Relaxed surfaces of MgGaAu (Pnma)

Miller indices refer to the conventional cell with roughly a = 6.2 Å, b = 4.3 Å, c = 8.0 Å. A slab's termination, or an adsorbate's site, needn't be the most stable one. Unless it was free, the lattice is the bulk crystal's, which may come from another functional.

A (210) slab (20 Au, 20 Ga and 20 Mg atoms), relaxed in r2SCAN:
60
Lattice="8.1013 0 0 0 10.4712 0 0 0 25.9606" pbc="T T F"
Au 1.171 0.337 7.402
Au 2.88 5.573 7.402
Mg 2.615 2.753 7.564
Ga 0.373 4.909 7.621
Mg 1.436 7.989 7.564
Ga 3.678 10.145 7.621
Ga 7.663 2.34 7.856
Ga 4.489 7.576 7.856
Mg 5.446 4.599 8.209
Mg 6.706 9.835 8.209
Au 5.172 1.753 8.405
Au 6.98 6.989 8.405
Au 1.161 3.42 9.894
Au 2.89 8.656 9.894
Mg 1.347 0.607 10.069
Mg 2.703 5.842 10.069
Ga 3.698 3.012 10.246
Ga 0.353 8.248 10.246
Ga 4.46 0.179 10.477
Ga 7.692 5.415 10.477
Mg 6.725 2.537 10.803
Mg 5.427 7.773 10.803
Au 5.227 4.956 11.102
Au 6.925 10.191 11.102
Au 2.892 1.458 12.289
Au 1.158 6.694 12.289
Mg 1.342 3.863 12.628
Mg 2.708 9.098 12.628
Ga 0.396 0.997 12.826
Ga 3.654 6.233 12.826
Ga 4.447 3.396 13.135
Ga 7.705 8.632 13.135
Mg 5.393 0.531 13.333
Mg 6.759 5.767 13.333
Au 6.943 2.935 13.672
Au 5.209 8.171 13.672
Au 2.875 4.674 14.859
Au 1.176 9.909 14.859
Mg 2.675 1.857 15.158
Mg 1.376 7.092 15.158
Ga 0.409 4.215 15.483
Ga 3.641 9.45 15.483
Ga 7.749 1.382 15.715
Ga 4.403 6.617 15.715
Mg 5.398 3.787 15.892
Mg 6.754 9.023 15.892
Au 5.211 0.974 16.067
Au 6.941 6.209 16.067
Au 1.121 2.64 17.555
Au 2.93 7.876 17.555
Mg 2.655 5.03 17.752
Mg 1.396 10.266 17.752
Ga 3.613 2.053 18.104
Ga 0.438 7.289 18.104
Ga 7.729 4.72 18.34
Ga 4.423 9.956 18.34
Mg 6.666 1.641 18.397
Mg 5.486 6.876 18.397
Au 5.221 4.057 18.559
Au 6.931 9.292 18.559

A (110) slab (16 Au, 16 Ga and 16 Mg atoms), relaxed in r2SCAN:
48
Lattice="7.6962 0 0 0 8.1013 0 0 0 28.3105" pbc="T T F"
Au 3.62 2.896 7.587
Ga 4.311 0.453 7.729
Mg 4.647 5.381 8.2
Mg 1.431 1.447 8.378
Ga 1.889 4.555 8.497
Au 2.612 7.011 8.887
Au 6.487 1.203 8.963
Ga 7.227 3.667 9.03
Mg 0.035 6.811 9.633
Mg 4.451 2.71 10.132
Ga 4.997 7.659 10.333
Au 5.75 5.176 10.666
Au 1.753 2.954 10.777
Ga 2.383 0.454 11.005
Mg 2.988 5.448 11.346
Mg 7.281 1.396 11.664
Ga 0.192 4.51 12.066
Au 0.851 6.98 12.431
Au 4.592 1.146 12.471
Ga 5.189 3.652 12.778
Mg 5.808 6.73 13.086
Mg 2.423 2.692 13.475
Ga 3.035 7.668 13.836
Au 7.383 2.887 14.123
Au 3.642 5.214 14.187
Ga 0.294 0.433 14.474
Mg 0.906 5.41 14.836
Mg 5.217 1.371 15.225
Ga 5.836 4.45 15.532
Au 6.433 6.955 15.84
Au 2.478 1.121 15.88
Ga 3.137 3.592 16.244
Mg 3.744 6.706 16.646
Mg 0.341 2.653 16.965
Ga 0.946 7.647 17.305
Au 1.576 5.147 17.534
Au 5.275 2.925 17.645
Ga 6.028 0.442 17.977
Mg 6.574 5.391 18.178
Mg 3.294 1.291 18.677
Ga 3.799 4.434 19.281
Au 4.539 6.898 19.348
Au 0.717 1.091 19.423
Ga 1.44 3.546 19.813
Mg 1.898 6.655 19.932
Mg 6.378 2.721 20.11
Ga 6.714 7.648 20.582
Au 7.405 5.205 20.724
